Relaxed point defects in RuMg15S16 (Im-3m)

Each is one defect in a periodic cell, named by the atoms that it adds and removes. Nearby atoms may have rearranged, and its site needn't be the most stable one. Unless it was free, the lattice is the bulk crystal's, which may come from another functional.

S in place of one Mg atom (Mg29Ru2S33, charge -3, atomic moments summing to 0.9 μB), loosely relaxed in r2SCAN+rVV10:
64
Lattice="0 0 -10.3274 0 10.3274 0 10.3274 0 0" pbc="T T T"
S 7.735 0.013 -10.299
Mg 2.511 2.53 -10.272
Mg 0.016 5.032 -10.282
Mg 5.166 5.165 -10.294
S 7.732 5.188 -10.31
Mg 7.803 7.795 -10.317
Mg 7.818 2.576 -10.212
S 0.502 9.862 -8.384
Mg 2.762 0.068 -7.782
Mg 0 7.565 -7.774
S 2.658 7.663 -7.762
Mg 7.696 0.144 -7.715
S 2.663 2.598 -7.723
Mg 5.091 2.691 -7.695
S 7.482 2.724 -7.692
Mg 2.557 5.121 -7.731
Mg 7.748 5.177 -7.708
S 10.311 5.152 -7.714
Mg 5.176 7.752 -7.737
S 7.763 7.827 -7.729
S 5.201 10.313 -7.701
S 5.156 5.254 -7.637
S 9.925 0.976 -7.299
S 2.571 0.017 -5.189
Mg 2.475 2.629 -5.188
Mg 7.732 2.65 -5.164
Ru 5.135 5.216 -5.156
Mg 10.297 5.179 -5.175
S 5.146 7.677 -5.15
Mg 2.579 7.76 -5.201
Mg 7.715 7.798 -5.156
S 10.315 7.796 -5.195
S 7.633 0.029 -5.071
Mg 5.133 0.088 -5.135
Mg 10.277 0.121 -5.078
S 5.114 2.727 -5.092
S 2.666 5.201 -5.141
S 7.606 5.236 -5.126
S 10.274 2.742 -4.898
S 5.14 5.206 -2.684
S 5.155 0.011 -2.614
S 2.588 2.604 -2.574
Mg 5.134 2.622 -2.551
Mg 2.563 5.174 -2.58
Mg 7.728 5.193 -2.56
S 10.312 5.24 -2.582
S 2.58 7.774 -2.606
Mg 5.151 7.764 -2.585
S 7.724 7.782 -2.58
Mg 10.317 7.783 -2.562
S 10.293 10.323 -2.629
Mg 2.539 0.037 -2.54
Mg 7.741 0.061 -2.522
S 7.679 2.636 -2.536
Mg 10.296 2.613 -2.492
Ru 0.227 10.123 -0.218
S 2.799 0.016 -0.061
S 0.004 2.489 -0.077
S 10.318 7.643 -0.072
Mg 5.247 0.032 -0.025
S 5.167 2.642 -0.001
S 2.605 5.163 -0.008
S 5.193 7.717 -0.005
Mg 2.537 7.812 -0.006

S in place of one Ru atom (Mg30RuS33, charge +2), loosely relaxed in r2SCAN+rVV10:
64
Lattice="0 0 -10.3274 0 10.3274 0 10.3274 0 0" pbc="T T T"
S 10.311 7.961 -10.323
S 10.201 10.2 -10.286
S 7.964 10.307 -10.323
S 10.31 10.307 -7.915
S 2.572 2.568 -7.759
S 7.756 2.563 -7.764
S 10.322 5.173 -7.772
S 2.566 7.753 -7.762
S 7.758 7.755 -7.763
S 5.177 10.322 -7.771
Mg 0.001 2.608 -7.744
Mg 5.166 2.606 -7.724
Mg 2.606 5.162 -7.725
S 5.163 5.162 -7.659
Mg 7.715 5.159 -7.72
Mg -0.001 7.704 -7.698
Mg 5.162 7.715 -7.72
Mg 2.613 10.325 -7.744
Mg 7.708 10.324 -7.697
Mg 2.607 2.606 -5.167
Mg 7.716 2.608 -5.168
S 10.322 2.553 -5.174
S 5.162 2.663 -5.168
Mg 0.006 5.155 -5.166
S 2.673 5.162 -5.168
Ru 5.165 5.151 -5.169
S 7.654 5.16 -5.167
S 5.16 7.644 -5.168
Mg 2.609 7.715 -5.167
Mg 7.714 7.713 -5.168
S 10.325 7.761 -5.172
S 2.555 10.323 -5.174
Mg 5.156 10.324 -5.165
S 7.762 10.324 -5.172
Mg 10.322 10.32 -5.112
S 5.16 5.16 -2.677
Mg 0.002 2.592 -2.591
S 2.574 2.569 -2.578
Mg 5.166 2.606 -2.613
S 7.757 2.567 -2.574
Mg 2.606 5.161 -2.613
Mg 7.716 5.159 -2.613
S 10.323 5.174 -2.561
Mg 0.002 7.718 -2.637
Mg 5.162 7.716 -2.614
S 2.571 7.752 -2.573
S 7.758 7.754 -2.572
Mg 2.596 10.325 -2.59
S 5.178 10.324 -2.561
Mg 7.721 10.325 -2.637
S 10.316 10.313 -2.456
S 10.315 2.474 -0.004
Mg 2.584 2.58 -0.006
S 5.179 2.551 -0.005
Mg 7.737 2.623 -0.005
Mg 10.322 5 -0.003
S 2.553 5.174 -0.005
Mg 5.155 5.153 -0.006
S 7.763 5.17 -0.001
Mg 2.627 7.734 -0.004
Mg 7.688 7.684 -0.004
S 5.175 7.76 -0.002
S 2.477 10.312 -0.004
Mg 5.002 10.319 -0.003

S in place of one Ru atom (Mg30RuS33, charge -2), relaxed in r2SCAN+rVV10:
64
Lattice="0 0 -10.3274 0 10.3274 0 10.3274 0 0" pbc="T T T"
S 7.67 10.318 -10.326
S 0.4 0.452 -8.784
Mg 2.632 0.064 -7.911
Mg 0.057 2.655 -7.89
S 7.78 2.533 -7.782
Mg 5.194 2.606 -7.788
S 2.674 2.673 -7.788
Mg 7.694 5.111 -7.77
Mg 2.617 5.193 -7.79
S 7.623 7.621 -7.764
Mg 10.279 7.554 -7.811
Mg 5.113 7.695 -7.771
S 2.537 7.783 -7.785
Mg 7.58 10.268 -7.792
S 5.153 5.149 -7.678
S 10.325 5.125 -7.721
S 5.131 10.318 -7.724
S 9.866 9.823 -7.23
S 2.574 0.01 -5.247
Mg 7.746 2.539 -5.2
S 0.013 2.572 -5.245
Mg 2.621 2.615 -5.235
S 5.187 2.683 -5.207
S 7.629 5.12 -5.192
Mg 10.315 5.137 -5.169
S 2.684 5.184 -5.21
Ru 5.155 5.154 -5.208
S 5.124 7.628 -5.193
Mg 2.542 7.747 -5.203
Mg 7.71 7.708 -5.185
Mg 5.137 10.314 -5.173
S 10.293 7.64 -5.093
S 7.641 10.293 -5.09
Mg 0.02 0.021 -4.942
S 5.17 -0.001 -2.674
S 2.613 2.61 -2.673
S 0.004 5.168 -2.674
S 5.163 5.159 -2.737
S 0.015 0.012 -2.553
Mg 2.568 0.018 -2.597
Mg 0.021 2.565 -2.597
Mg 5.183 2.589 -2.632
S 7.755 2.582 -2.629
Mg 2.595 5.18 -2.635
Mg 7.74 5.151 -2.614
Mg 5.154 7.737 -2.616
S 7.722 7.719 -2.596
S 2.585 7.752 -2.63
Mg 10.316 7.78 -2.541
Mg 7.781 10.313 -2.535
S 2.84 0.042 -0.145
Mg 5.24 0.011 -0.086
Mg 2.585 2.577 -0.074
S 0.054 2.837 -0.148
Mg 0.017 5.237 -0.092
Mg 5.179 5.174 -0.053
Mg 2.539 7.852 -0.051
Mg 7.86 2.529 -0.048
S 5.211 2.641 -0.046
S 2.644 5.207 -0.047
S 7.715 5.154 -0.03
S 5.162 7.708 -0.032
S 10.326 7.673 -0.006
Mg 7.781 7.777 -0.007

S in place of one Ru atom (Mg30RuS33, charge -4), relaxed in r2SCAN+rVV10:
64
Lattice="0 0 -10.3274 0 10.3274 0 10.3274 0 0" pbc="T T T"
S 7.77 0.007 -10.322
S 0.01 7.772 -10.324
S 0.555 0.557 -9.769
Mg 10.297 2.197 -8.13
Mg 2.189 10.292 -8.134
Mg 5.127 2.545 -7.785
S 2.575 2.57 -7.759
S 7.761 2.572 -7.756
Mg 2.549 5.122 -7.786
Mg 7.742 5.139 -7.766
Mg 5.143 7.74 -7.765
S 2.576 7.758 -7.755
S 10.316 5.2 -7.704
S 7.701 7.695 -7.73
Mg 10.299 7.767 -7.738
S 5.21 10.313 -7.706
Mg 7.774 10.295 -7.739
S 5.145 5.142 -7.644
S 10.144 10.138 -7.156
Mg 2.55 2.543 -5.206
Mg 7.741 2.564 -5.19
S 5.145 2.684 -5.188
S 2.689 5.14 -5.189
Ru 5.148 5.145 -5.182
S 7.615 5.149 -5.181
Mg 10.326 5.144 -5.185
S 5.154 7.612 -5.18
Mg 2.569 7.738 -5.19
Mg 7.748 7.744 -5.171
Mg 5.147 10.321 -5.187
S 10.317 2.626 -5.13
S 10.325 7.64 -5.095
S 2.627 10.311 -5.124
S 7.643 10.32 -5.092
Mg 0.003 0 -4.894
S 5.154 5.15 -2.716
S 10.325 5.233 -2.689
S 5.235 10.321 -2.69
S 0.011 0.005 -2.554
S 2.574 2.574 -2.571
Mg 5.141 2.565 -2.59
S 7.699 2.599 -2.633
Mg 10.297 2.592 -2.562
Mg 2.57 5.139 -2.591
Mg 7.747 5.158 -2.587
S 2.602 7.698 -2.631
Mg 5.161 7.744 -2.586
S 7.731 7.728 -2.601
Mg 2.596 10.296 -2.56
Mg 7.797 0.001 -2.533
Mg 0.004 7.793 -2.535
S 10.145 3.17 -0.19
S 3.166 10.144 -0.184
Mg 5.43 0.001 0
Mg 2.188 2.191 -0.036
S 5.211 2.623 -0.018
Mg 7.774 2.591 -0.033
Mg 5.146 5.142 -0.007
S 2.627 5.206 -0.019
S 7.644 5.236 -0.01
Mg 0.003 5.433 -0.004
S 5.235 7.639 -0.009
Mg 2.595 7.769 -0.032
Mg 7.796 7.795 -0.001

S in place of one Ru atom (Mg30RuS33, charge -3, atomic moments summing to 0.6 μB), relaxed in r2SCAN+rVV10:
64
Lattice="0 0 -10.3274 0 10.3274 0 10.3274 0 0" pbc="T T T"
Mg 2.306 2.338 -10.309
S 0.014 7.751 -10.319
S 0.331 0.743 -9.336
Mg 2.296 0.012 -7.971
Mg 10.318 2.559 -7.859
Mg 5.164 2.554 -7.788
S 7.753 2.56 -7.769
Mg 7.708 5.131 -7.775
Mg 2.607 5.153 -7.783
Mg 10.304 7.641 -7.76
S 2.581 7.74 -7.766
Mg 5.149 7.727 -7.767
S 7.692 7.667 -7.75
Mg 7.778 10.289 -7.788
S 2.641 2.613 -7.741
S 5.159 5.144 -7.663
S 10.323 5.131 -7.727
S 5.175 10.305 -7.717
S 10.14 9.948 -7.207
Mg 2.605 2.564 -5.191
Mg 7.719 2.555 -5.196
S 10.326 2.595 -5.214
S 5.164 2.675 -5.191
Mg 0.002 5.143 -5.18
S 2.694 5.149 -5.193
Ru 5.16 5.14 -5.196
S 7.631 5.137 -5.194
S 5.155 7.609 -5.186
Mg 2.573 7.729 -5.193
Mg 7.749 7.732 -5.184
S 2.619 10.313 -5.179
Mg 5.157 10.307 -5.194
S 0.001 7.622 -5.087
S 7.669 10.312 -5.109
Mg 0.014 10.311 -4.924
S 0.003 5.218 -2.698
S 5.161 5.15 -2.728
S 5.198 10.316 -2.68
S 2.59 2.578 -2.608
Mg 5.157 2.571 -2.605
S 7.72 2.589 -2.645
Mg 10.318 2.592 -2.64
Mg 2.586 5.147 -2.607
Mg 7.744 5.154 -2.609
S 2.601 7.716 -2.625
Mg 5.166 7.734 -2.606
S 7.737 7.726 -2.603
Mg 2.592 10.309 -2.583
S 0.022 0.023 -2.544
Mg 0.006 7.792 -2.536
Mg 7.786 10.323 -2.54
S 10.233 3.049 -0.271
Mg 0.013 5.367 -0.069
S 2.95 10.228 -0.14
Mg 7.808 2.541 -0.04
S 5.186 2.623 -0.034
Mg 5.161 5.145 -0.032
S 2.631 5.176 -0.029
S 7.686 5.199 -0.027
S 5.197 7.665 -0.026
Mg 2.58 7.772 -0.034
Mg 7.787 7.788 -0.008
Mg 5.289 10.318 -0.032
S 7.67 10.315 -0.018

Mg in place of one S atom (Mg31Ru2S31, charge +2), loosely relaxed in r2SCAN+rVV10:
64
Lattice="0 0 -10.3274 0 10.3274 0 10.3274 0 0" pbc="T T T"
Ru 0.407 0.016 -10.316
Mg 2.483 2.437 -10.326
S 5.145 2.522 -10.32
Mg 7.773 2.605 -10.32
Mg 5.159 5.12 -10.307
Mg 10.301 5.06 -10.32
S 7.706 5.202 -10.324
Mg 7.828 7.755 -10.305
S 0.054 7.867 -10.298
S 4.968 7.898 -10.31
Mg 5.709 0.089 -10.244
Mg 2.408 7.244 -10.15
Mg 2.484 0.007 -7.895
S 10.317 0.002 -7.862
S 5.144 0.012 -7.81
S 2.559 2.567 -7.764
S 2.552 7.73 -7.754
S 7.704 7.764 -7.75
Mg 7.773 0.012 -7.727
Mg 5.146 2.612 -7.72
S 7.727 2.584 -7.749
Mg 10.301 2.585 -7.748
Mg 2.586 5.114 -7.683
S 5.142 5.179 -7.651
Mg 7.707 5.17 -7.71
S 10.317 5.175 -7.749
Mg 5.133 7.743 -7.699
Mg 10.285 7.756 -7.724
S 2.597 10.31 -5.377
Mg 10.301 0.012 -5.27
Mg 5.159 0.027 -5.213
Mg 7.707 2.622 -5.163
S 10.317 2.583 -5.159
Mg 2.586 2.651 -5.218
S 5.141 2.682 -5.153
S 7.632 5.179 -5.152
Mg 10.284 5.176 -5.156
Mg 2.569 7.728 -5.176
S 7.706 0.008 -5.131
S 2.665 5.202 -5.132
Ru 5.142 5.188 -5.146
S 5.123 7.68 -5.137
Mg 7.7 7.731 -5.147
S 10.314 7.773 -5.134
Mg 2.411 0.183 -3.086
S 5.124 5.196 -2.653
Mg 7.83 0.028 -2.578
S 2.552 2.579 -2.604
Mg 5.133 2.634 -2.589
S 7.704 2.583 -2.57
Mg 10.286 2.609 -2.578
Mg 2.569 5.156 -2.605
Mg 7.7 5.187 -2.601
S 10.313 5.198 -2.559
Mg 5.142 7.739 -2.594
S 0.055 0.035 -2.466
S 7.701 7.794 -2.54
Mg 10.285 7.785 -2.547
S 2.54 7.878 -2.451
S 4.968 0.022 -2.434
Mg 2.999 9.699 -0.63
S 10.317 2.47 -0.004
S 2.597 4.956 -0.023
S 8.099 10.321 -0.011

Mg in place of one S atom (Mg31Ru2S31, charge +4), loosely relaxed in r2SCAN+rVV10:
64
Lattice="0 0 -10.3274 0 10.3274 0 10.3274 0 0" pbc="T T T"
S 7.914 0.044 -10.287
S 5.154 2.599 -10.316
S 2.599 5.151 -10.314
S 7.771 5.17 -10.3
S 5.166 7.772 -10.299
Mg 7.782 7.782 -10.325
S 0.045 7.914 -10.285
Ru 0.09 0.091 -10.241
S 2.492 0.174 -10.164
S 0.161 2.496 -10.169
Mg 1.822 1.836 -8.508
S 0.165 0.174 -7.837
Mg 5.188 2.574 -7.759
S 7.582 2.571 -7.761
Mg 2.574 5.194 -7.757
S 2.569 7.589 -7.761
S 5.15 0.016 -7.734
S 0.016 5.151 -7.731
Mg 7.68 5.213 -7.727
Mg 5.211 7.685 -7.727
Mg 10.321 7.733 -7.734
S 7.779 7.779 -7.728
Mg 7.732 10.323 -7.734
Mg 9.843 2.772 -7.551
S 5.092 5.095 -7.595
Mg 2.768 9.854 -7.562
S 2.598 0.017 -5.179
S 7.771 0.034 -5.165
S 0.015 2.601 -5.175
S 5.092 2.738 -5.239
S 2.736 5.095 -5.238
Ru 5.153 5.154 -5.179
S 7.642 5.16 -5.173
S 5.157 7.645 -5.173
S 0.031 7.772 -5.164
Mg 2.573 2.575 -5.142
Mg 7.68 2.606 -5.117
Mg 10.284 5.213 -5.118
Mg 2.604 7.686 -5.119
Mg 7.746 7.749 -5.136
Mg 5.211 10.287 -5.121
Mg 10.326 0 -5.041
S 2.57 2.572 -2.748
S 5.157 5.159 -2.687
S 5.166 0.033 -2.56
Mg 7.78 0.006 -2.551
Mg 5.212 2.605 -2.65
S 7.779 2.603 -2.552
Mg 10.323 2.598 -2.594
S 0.03 5.17 -2.56
Mg 2.604 5.213 -2.649
Mg 7.745 5.196 -2.584
Mg 5.195 7.748 -2.584
S 2.603 7.78 -2.552
S 7.766 7.766 -2.565
Mg 2.595 10.323 -2.598
Mg 0.006 7.782 -2.549
S 0.043 0.045 -2.417
Mg 2.778 2.772 -0.488
Mg 5.291 0 -0.005
Mg 7.737 2.598 -0.008
Mg 5.213 5.212 -0.046
Mg -0.001 5.289 -0.004
Mg 2.596 7.734 -0.009

Mg in place of one S atom (Mg31Ru2S31, charge -2), relaxed in r2SCAN+rVV10:
64
Lattice="0 0 -10.3274 0 10.3274 0 10.3274 0 0" pbc="T T T"
S 5.13 7.761 -10.314
Mg 4.492 0.198 -10.135
Mg 2.389 8.401 -10.148
Ru 1.878 0.695 -9.639
Mg 0.096 2.479 -7.855
S 2.672 2.487 -7.844
S 7.814 2.536 -7.795
Mg 5.221 2.555 -7.778
S 0.03 5.087 -7.775
Mg 2.646 5.059 -7.79
Mg 7.777 5.108 -7.782
Mg 0.03 7.682 -7.79
S 7.776 7.681 -7.754
S 0.082 10.238 -7.833
Mg 7.843 10.274 -7.808
S 5.226 5.121 -7.661
S 2.609 7.583 -7.683
Mg 5.197 7.681 -7.75
S 5.323 10.287 -7.658
Mg 2.819 10.083 -7.537
Mg 2.646 2.543 -5.273
Mg 0.052 10.276 -5.269
Mg 7.777 2.549 -5.223
S 0.031 2.556 -5.247
S 5.226 2.673 -5.212
Mg 0.051 5.109 -5.222
S 2.709 5.139 -5.193
Ru 5.193 5.149 -5.186
S 7.672 5.125 -5.206
S 5.173 7.623 -5.162
Mg 7.728 7.7 -5.181
S 10.325 7.664 -5.206
S 7.76 10.288 -5.199
Mg 2.605 7.721 -5.1
S 2.62 10.297 -5.125
Mg 5.17 10.313 -5.101
Mg 0.03 2.541 -2.652
S 2.609 2.65 -2.749
Mg 5.198 2.582 -2.651
S 10.325 5.126 -2.667
S 5.173 5.168 -2.711
S 10.247 10.288 -2.746
S 5.131 0.016 -2.571
S 7.776 2.581 -2.65
Mg 2.605 5.232 -2.611
Mg 7.728 5.154 -2.632
Mg 0.016 7.703 -2.629
S 7.735 7.723 -2.612
S 2.558 7.782 -2.551
Mg 5.112 7.777 -2.553
Mg 7.673 10.317 -2.599
Mg 2.39 0.184 -1.934
Mg 2.819 2.795 -0.25
Mg 10.101 10.085 -0.248
S 0.08 2.5 -0.096
Mg 7.843 2.525 -0.058
Mg 0.053 5.064 -0.055
S 5.322 2.674 -0.045
S 7.76 5.133 -0.043
S 2.621 5.207 -0.036
Mg 5.17 5.231 -0.021
S 10.246 7.587 -0.043
Mg 7.672 7.733 -0.017
S 7.685 10.295 -0.038

Mg in place of one S atom (Mg31Ru2S31, charge +1, atomic moments summing to 0.8 μB), loosely relaxed in r2SCAN+rVV10:
64
Lattice="0 0 -10.3274 0 10.3274 0 10.3274 0 0" pbc="T T T"
Mg 2.52 2.391 -10.325
S 5.171 2.606 -10.318
Mg 7.771 2.573 -10.326
Mg 10.309 5.065 -10.323
Mg 5.17 5.161 -10.308
S 7.736 5.201 -10.323
S 5.005 7.813 -10.308
Mg 7.769 7.782 -10.309
S 0.024 7.859 -10.303
Mg 5.525 0.128 -10.205
Mg 2.401 7.266 -10.17
Mg 2.519 0.008 -7.942
S 10.323 10.325 -7.873
Mg 7.771 0.007 -7.759
S 2.568 2.58 -7.753
Mg 10.31 2.572 -7.76
S 2.559 7.714 -7.754
S 5.171 0.014 -7.726
Mg 5.152 2.613 -7.719
S 7.734 2.586 -7.747
Mg 2.594 5.117 -7.691
Mg 7.717 5.167 -7.716
S 10.323 5.171 -7.745
Mg 5.142 7.751 -7.703
S 7.715 7.752 -7.741
Mg 10.292 7.762 -7.738
S 5.152 5.181 -7.642
S 2.582 10.311 -5.377
Mg 10.309 0.008 -5.267
Mg 5.17 0.025 -5.172
Mg 2.594 2.643 -5.216
Mg 7.717 2.615 -5.165
S 10.323 2.586 -5.161
S 5.151 2.691 -5.151
S 7.636 5.178 -5.153
Mg 10.293 5.171 -5.161
Mg 2.575 7.732 -5.177
Mg 7.706 7.736 -5.151
S 7.737 0.009 -5.13
S 2.672 5.203 -5.13
Ru 5.149 5.186 -5.147
S 5.127 7.67 -5.137
S 10.322 7.759 -5.137
Mg 2.402 0.162 -3.065
S 5.127 5.196 -2.664
S 2.56 2.579 -2.619
Mg 5.143 2.63 -2.582
S 7.716 2.593 -2.581
Mg 10.292 2.594 -2.57
Mg 2.576 5.155 -2.602
Mg 7.706 5.182 -2.596
S 10.322 5.194 -2.572
Mg 5.147 7.75 -2.583
S 7.708 7.776 -2.558
S 0.024 0.029 -2.474
S 5.005 0.024 -2.52
Mg 7.769 0.024 -2.549
Mg 10.289 7.792 -2.539
S 2.552 7.879 -2.453
Mg 2.93 9.765 -0.566
Ru 0.514 0.003 -0.003
S 10.323 2.46 -0.007
S 2.582 4.956 -0.023
S 7.893 10.32 -0.011

Mg in place of one S atom (Mg31Ru2S31, charge +3, atomic moments summing to 0.7 μB), loosely relaxed in r2SCAN+rVV10:
64
Lattice="0 0 -10.3274 0 10.3274 0 10.3274 0 0" pbc="T T T"
Mg 5.264 0.01 -10.322
S 7.891 0.041 -10.291
Ru 0.058 0.063 -10.272
S 7.772 5.174 -10.3
Mg 0.008 5.265 -10.321
S 5.173 7.774 -10.302
S 0.04 7.894 -10.291
S 2.478 0.168 -10.165
S 0.164 2.483 -10.166
Mg 1.915 1.919 -8.415
S 0.165 0.167 -7.851
S 7.569 2.571 -7.763
S 2.567 7.571 -7.762
S 5.151 0.002 -7.728
Mg 7.749 0.001 -7.736
Mg 5.105 2.587 -7.746
Mg 2.586 5.108 -7.746
S 0.001 5.153 -7.727
Mg 7.686 5.21 -7.725
Mg 5.206 7.688 -7.726
S 7.78 7.784 -7.735
Mg 10.325 7.75 -7.736
Mg 9.849 2.755 -7.576
S 5.126 5.128 -7.611
Mg 2.753 9.852 -7.578
S 2.603 0.002 -5.18
S 7.772 0.03 -5.157
S 0 2.606 -5.179
Mg 2.585 2.587 -5.226
S 5.126 2.724 -5.205
S 2.721 5.128 -5.205
Ru 5.163 5.166 -5.169
S 7.643 5.165 -5.165
S 5.165 7.647 -5.166
S 0.029 7.775 -5.157
Mg 0.008 0.011 -5.067
Mg 7.686 2.606 -5.124
Mg 10.301 5.209 -5.123
Mg 2.605 7.689 -5.123
Mg 7.749 7.75 -5.146
Mg 5.206 10.305 -5.124
S 2.567 2.57 -2.762
S 5.165 5.166 -2.687
Mg 2.594 0 -2.582
S 5.173 0.03 -2.558
Mg 5.207 2.606 -2.645
S 7.78 2.598 -2.55
Mg 10.325 2.596 -2.581
S 0.03 5.174 -2.558
Mg 2.605 5.209 -2.645
Mg 7.75 5.188 -2.58
Mg 5.185 7.751 -2.581
S 7.758 7.762 -2.572
Mg 7.782 0.006 -2.548
Mg 0.003 7.784 -2.548
S 2.595 7.783 -2.549
S 0.039 0.041 -2.44
Mg 2.754 2.755 -0.482
S 5.152 2.605 -0.003
Mg 7.75 2.595 -0.005
S 2.603 5.153 -0.003
Mg 5.206 5.208 -0.03
Mg 2.594 7.751 -0.004
Mg 7.782 7.783 0

Mg in place of one S atom (Mg31Ru2S31, charge -1, atomic moments summing to 0.9 μB), relaxed in r2SCAN+rVV10:
64
Lattice="0 0 -10.3274 0 10.3274 0 10.3274 0 0" pbc="T T T"
Mg 2.437 8.246 -10.268
Mg 4.697 0.111 -10.217
Ru 1.946 0.63 -9.708
S 0.097 10.269 -7.853
Mg 0.076 2.509 -7.826
S 2.657 2.496 -7.836
S 7.8 2.544 -7.788
Mg 5.214 2.567 -7.764
S 0.032 5.106 -7.773
Mg 2.636 5.105 -7.771
Mg 7.768 5.121 -7.774
Mg 0.025 7.7 -7.8
Mg 5.196 7.695 -7.752
S 7.775 7.701 -7.762
Mg 7.825 10.288 -7.805
S 5.207 5.136 -7.659
S 2.605 7.67 -7.726
S 5.281 10.296 -7.673
Mg 2.794 10.163 -7.473
Mg 0.039 10.286 -5.259
S 0.032 2.559 -5.228
Mg 2.636 2.56 -5.226
Mg 7.768 2.557 -5.211
S 5.207 2.673 -5.196
Mg 0.033 5.116 -5.216
S 2.711 5.139 -5.191
S 7.672 5.129 -5.203
Ru 5.19 5.15 -5.182
S 5.162 7.628 -5.174
S 0 7.678 -5.215
Mg 7.725 7.701 -5.187
S 7.757 10.294 -5.208
Mg 2.6 7.721 -5.125
S 2.616 10.312 -5.066
Mg 5.179 10.314 -5.106
S 2.605 2.605 -2.658
S 0 5.118 -2.654
S 5.162 5.157 -2.704
S 10.248 10.281 -2.731
S 5.133 0.004 -2.568
Mg 0.024 2.533 -2.633
Mg 5.195 2.581 -2.637
S 7.774 2.571 -2.631
Mg 7.725 5.146 -2.631
Mg 2.599 5.208 -2.61
Mg 0.002 7.692 -2.641
S 7.736 7.719 -2.614
S 2.564 7.763 -2.57
Mg 5.133 7.751 -2.581
Mg 7.681 10.31 -2.607
Mg 2.435 0.061 -2.092
Mg 2.791 2.867 -0.167
Mg 10.099 10.087 -0.249
S 0.094 2.482 -0.065
S 10.25 7.604 -0.052
Mg 7.823 2.528 -0.044
S 5.277 2.656 -0.036
Mg 0.038 5.076 -0.046
S 7.757 5.124 -0.038
Mg 5.18 5.225 -0.018
S 2.616 5.271 -0.019
Mg 7.683 7.725 -0.022
S 5.135 7.762 0
S 7.665 10.299 -0.033

Ru in place of one S atom (Mg30Ru3S31, charge +2), loosely relaxed in r2SCAN+rVV10:
64
Lattice="0 0 -10.3274 0 10.3274 0 10.3274 0 0" pbc="T T T"
Mg 2.674 7.873 -10.29
S 0.14 8.038 -10.298
Ru 0.628 0.119 -10.212
Ru 2.728 0.619 -9.715
S 2.533 2.402 -7.927
S 4.956 10.29 -7.875
S 10.301 10.309 -7.879
S 7.695 2.539 -7.791
Mg 5.131 2.563 -7.767
Mg 10.26 2.569 -7.763
Mg 2.577 5.136 -7.767
S 10.312 5.139 -7.772
Mg 5.155 7.671 -7.756
S 7.733 7.729 -7.773
Mg 7.696 10.298 -7.83
S 5.127 5.114 -7.69
Mg 7.69 5.134 -7.75
S 2.563 7.673 -7.71
Mg 10.301 7.709 -7.738
Mg 2.443 10.086 -7.356
Mg 2.577 2.563 -5.195
S 5.127 2.641 -5.216
Mg 7.69 2.581 -5.196
S 10.311 2.559 -5.193
S 2.677 5.103 -5.227
Ru 5.152 5.128 -5.202
S 7.647 5.14 -5.19
Mg 10.298 5.161 -5.169
S 5.171 7.629 -5.196
Mg 7.735 7.708 -5.173
S 0.013 7.762 -5.156
Mg 5.153 10.296 -5.201
S 7.766 10.307 -5.206
Mg 10.32 0 -5.13
Mg 2.619 7.669 -5.117
S 2.549 10.319 -5.013
S 2.563 2.621 -2.659
Mg 5.153 2.574 -2.66
S 5.171 5.134 -2.701
Mg 2.619 5.214 -2.662
S 5.188 10.302 -2.666
S 7.732 2.558 -2.601
Mg 10.3 2.592 -2.623
S 0.013 5.174 -2.568
Mg 7.734 5.158 -2.622
Mg 5.195 7.692 -2.638
Mg 0.041 7.769 -2.564
S 2.611 7.771 -2.559
S 7.79 7.756 -2.575
Mg 2.673 0.041 -2.459
Mg 7.77 10.321 -2.541
S 0.142 0.033 -2.291
Mg 2.438 2.977 -0.246
Mg 5.28 10.176 -0.156
S 4.95 2.452 -0.04
Mg 7.699 2.501 -0.033
S 10.301 2.451 -0.022
Mg 5.153 5.131 -0.034
S 7.765 5.124 -0.024
Mg 10.321 5.21 -0.003
S 2.55 5.319 -0.011
S 5.188 7.666 -0.028
Mg 7.768 7.791 -0.009
S 7.709 10.317 -0.014

Ru in place of one S atom (Mg30Ru3S31, charge +4), loosely relaxed in r2SCAN+rVV10:
64
Lattice="0 0 -10.3274 0 10.3274 0 10.3274 0 0" pbc="T T T"
S 5.126 2.575 -10.293
S 2.575 5.127 -10.292
S 7.764 5.149 -10.318
S 5.148 7.765 -10.318
Ru 0.022 0.024 -10.238
S 2.428 0.124 -10.078
S 0.118 2.431 -10.088
S 10.31 10.314 -7.985
S 5.3 0.005 -7.753
Mg 7.769 -0.001 -7.759
Mg 9.85 3.006 -7.787
S 0.004 5.299 -7.752
Mg -0.001 7.769 -7.76
S 7.768 7.767 -7.758
Mg 3.009 9.844 -7.783
Mg 5.185 2.554 -7.743
S 7.592 2.582 -7.749
Mg 2.554 5.182 -7.741
Mg 7.634 5.229 -7.735
S 2.582 7.59 -7.749
Mg 5.23 7.632 -7.735
S 5.07 5.07 -7.61
Ru 1.519 1.513 -7.327
S 2.518 0.2 -5.448
S 0.202 2.516 -5.45
S 7.788 0.04 -5.168
Mg 7.68 2.601 -5.164
S 5.12 2.734 -5.207
S 2.735 5.122 -5.205
S 7.688 5.147 -5.186
Ru 5.172 5.171 -5.181
Mg 10.314 5.23 -5.167
Mg 2.601 7.681 -5.163
S 5.147 7.688 -5.186
Mg 7.738 7.739 -5.168
S 0.039 7.789 -5.169
Mg 5.23 10.315 -5.166
Mg 10.303 10.303 -5.02
Mg 2.684 2.685 -4.897
S 5.155 5.157 -2.681
S 5.121 0.033 -2.61
Mg 7.767 0.003 -2.582
Mg 5.199 2.612 -2.585
S 7.814 2.595 -2.596
S 0.032 5.122 -2.611
Mg 2.611 5.199 -2.584
Mg 7.732 5.187 -2.608
Mg 5.187 7.733 -2.607
Mg 0.003 7.768 -2.582
S 2.594 7.816 -2.594
S 7.762 7.762 -2.603
Mg 2.575 0.018 -2.457
S 0.05 0.051 -2.477
Mg 0.017 2.577 -2.458
S 2.563 2.563 -2.514
Mg 2.627 2.63 -0.08
Mg 5.182 5.182 -0.054
S 7.867 0.028 -0.02
Mg 7.721 2.579 -0.018
Mg 10.323 5.286 -0.033
Mg 2.577 7.72 -0.016
Mg 7.761 7.762 -0.027
S 0.027 7.868 -0.019
Mg 5.286 10.324 -0.033
